Relaxed crystal structures

RbLiZn3O4 (Cm), relaxed in r2SCANh:
{"group": "Cm", "cell": {"a": 11.535, "b": 3.368, "c": 8.135, "beta": 134.47}, "sites": [["Rb", "2a", 0, 0, 0], ["Li", "2a", 0.1835, 0, 0.8064], ["Zn", "2a", 0.3829, 0, 0.5566], ["Zn", "2a", 0.6371, 0, 0.4645], ["Zn", "2a", 0.8072, 0, 0.1596], ["O", "2a", 0.2383, 0, 0.6254], ["O", "2a", 0.4089, 0, 0.1878], ["O", "2a", 0.6108, 0, 0.8232], ["O", "2a", 0.781, 0, 0.3743]]}

RbLiWO4 (F-43m), relaxed in r2SCANh:
{"group": "F-43m", "cell": {"a": 8.38}, "sites": [["W", "4a", 0, 0, 0], ["Li", "4c", 0.25, 0.25, 0.25], ["Rb", "4b", 0.5, 0.5, 0.5], ["O", "16e", 0.1218, 0.1218, 0.1218]]}

RbLiLu2O4 (R-3m), relaxed in r2SCANh:
{"group": "R-3m", "cell": {"a": 3.334, "c": 34.342}, "sites": [["Rb", "3a", 0, 0, 0], ["Li", "3b", 0, 0, 0.5], ["Lu", "6c", 0, 0, 0.2383], ["O", "6c", 0, 0, 0.3949], ["O", "6c", 0, 0, 0.1283]]}

RbLiLu2O4 (R3m), relaxed in r2SCANh:
{"group": "R3m", "cell": {"a": 3.356, "c": 35.301}, "sites": [["Rb", "3a", 0, 0, 0], ["Li", "3a", 0, 0, 0.8285], ["Lu", "3a", 0, 0, 0.4275], ["Lu", "3a", 0, 0, 0.5759], ["O", "3a", 0, 0, 0.7302], ["O", "3a", 0, 0, 0.1281], ["O", "3a", 0, 0, 0.8796], ["O", "3a", 0, 0, 0.2766]]}

LiLuO2 (P3m1), relaxed in r2SCANh:
{"group": "P3m1", "cell": {"a": 3.306, "c": 5.23}, "sites": [["Lu", "1a", 0, 0, 0], ["O", "1b", "1/3", "2/3", 0.2428], ["O", "1c", "2/3", "1/3", 0.8042], ["Li", "1c", "2/3", "1/3", 0.4502]]}

RbLiLu2O4 (P-6m2), relaxed in r2SCANh:
{"group": "P-6m2", "cell": {"a": 3.388, "c": 12.193}, "sites": [["Rb", "1a", 0, 0, 0], ["Li", "1b", 0, 0, 0.5], ["O", "2h", "1/3", "2/3", 0.1729], ["Lu", "2i", "2/3", "1/3", 0.2658], ["O", "2g", 0, 0, 0.355]]}

Rb2LiLuCl6 (Fm-3m), relaxed in r2SCANh:
{"group": "Fm-3m", "cell": {"a": 10.254}, "sites": [["Lu", "4a", 0, 0, 0], ["Li", "4b", 0.5, 0.5, 0.5], ["Rb", "8c", 0.25, 0.25, 0.25], ["Cl", "24e", 0.2507, 0, 0]]}

RbLiLu2O4 (Amm2), relaxed in r2SCANh:
{"group": "Amm2", "cell": {"a": 4.317, "b": 3.35, "c": 17.096}, "sites": [["O", "2a", 0, 0, 0], ["Lu", "2a", 0, 0, 0.575], ["O", "2b", 0.5, 0, 0.6086], ["O", "2a", 0, 0, 0.1842], ["Lu", "2b", 0.5, 0, 0.1977], ["O", "2b", 0.5, 0, 0.7794], ["Li", "2a", 0, 0, 0.7592], ["Rb", "2b", 0.5, 0, 0.4195]]}

RbLiLu2O4 (Amm2), relaxed in r2SCANh:
{"group": "Amm2", "cell": {"a": 3.306, "b": 4.413, "c": 15.862}, "sites": [["O", "2a", 0, 0, 0], ["Lu", "2b", 0.5, 0, 0.0933], ["O", "2b", 0.5, 0, 0.6229], ["O", "2a", 0, 0, 0.1883], ["Lu", "2a", 0, 0, 0.718], ["O", "2b", 0.5, 0, 0.8156], ["Li", "2a", 0, 0, 0.8856], ["Rb", "2b", 0.5, 0, 0.4329]]}

KLiLu2O4 (Amm2), relaxed in r2SCANh:
{"group": "Amm2", "cell": {"a": 3.294, "b": 4.34, "c": 15.829}, "sites": [["O", "2a", 0, 0, 0], ["Lu", "2b", 0.5, 0, 0.0936], ["O", "2b", 0.5, 0, 0.6243], ["O", "2a", 0, 0, 0.1893], ["Lu", "2a", 0, 0, 0.7208], ["O", "2b", 0.5, 0, 0.8192], ["Li", "2a", 0, 0, 0.887], ["K", "2b", 0.5, 0, 0.4377]]}

RbLiHfO3 (Cmcm), relaxed in r2SCANh:
{"group": "Cmcm", "cell": {"a": 3.254, "b": 12.463, "c": 8.348}, "sites": [["Rb", "4c", 0, 0.7283, 0.25], ["Hf", "4a", 0, 0, 0], ["Li", "4c", 0, 0.446, 0.25], ["O", "8f", 0, 0.3958, 0.0408], ["O", "4c", 0, 0.0259, 0.25]]}

RbNaHfO3 (Cmcm), relaxed in r2SCANh:
{"group": "Cmcm", "cell": {"a": 3.267, "b": 14.765, "c": 8.679}, "sites": [["Rb", "4c", 0, 0.674, 0.25], ["Hf", "4a", 0, 0, 0], ["Na", "4c", 0, 0.3998, 0.25], ["O", "8f", 0, 0.4094, 0.0076], ["O", "4c", 0, 0.0061, 0.25]]}

Rb2Li2Lu2O5 (P3m1), relaxed in r2SCANh:
{"group": "P3m1", "cell": {"a": 3.377, "c": 15.953}, "sites": [["Rb", "1a", 0, 0, 0], ["O", "1b", "1/3", "2/3", 0.1414], ["Lu", "1c", "2/3", "1/3", 0.2082], ["O", "1a", 0, 0, 0.2833], ["Rb", "1b", "1/3", "2/3", 0.408], ["O", "1c", "2/3", "1/3", 0.5494], ["Lu", "1a", 0, 0, 0.6163], ["O", "1b", "1/3", "2/3", 0.6912], ["Li", "1c", "2/3", "1/3", 0.7625], ["Li", "1b", "1/3", "2/3", 0.8585], ["O", "1c", "2/3", "1/3", 0.8737]]}

RbLiLu2O4 (R3m), relaxed in r2SCAN:
{"group": "R3m", "cell": {"a": 3.359, "c": 35.271}, "sites": [["Rb", "3a", 0, 0, 0], ["Li", "3a", 0, 0, 0.8285], ["Lu", "3a", 0, 0, 0.4276], ["Lu", "3a", 0, 0, 0.2425], ["O", "3a", 0, 0, 0.7304], ["O", "3a", 0, 0, 0.1284], ["O", "3a", 0, 0, 0.8796], ["O", "3a", 0, 0, 0.61]]}

RbLiHfO3 (Cmcm), relaxed in r2SCANh:
{"group": "Cmcm", "cell": {"a": 5.774, "b": 10.612, "c": 5.742}, "sites": [["Hf", "4c", 0, 0.0599, 0.25], ["O", "4c", 0, 0.2389, 0.25], ["O", "8e", 0.2328, 0, 0], ["Li", "4c", 0, 0.4252, 0.25], ["Rb", "4c", 0, 0.7274, 0.25]]}

RbLiHfO3 (C2/m), relaxed in r2SCANh:
{"group": "C2/m", "cell": {"a": 13.584, "b": 3.254, "c": 8.815, "beta": 106.86}, "sites": [["Hf", "4i", 0.2672, 0, 0.1701], ["O", "4i", 0.2053, 0, 0.3478], ["O", "4i", 0.6764, 0, 0.0396], ["O", "4i", 0.8591, 0, 0.27], ["Li", "4i", 0.7844, 0, 0.4328], ["Rb", "4i", 0.5307, 0, 0.2362]]}
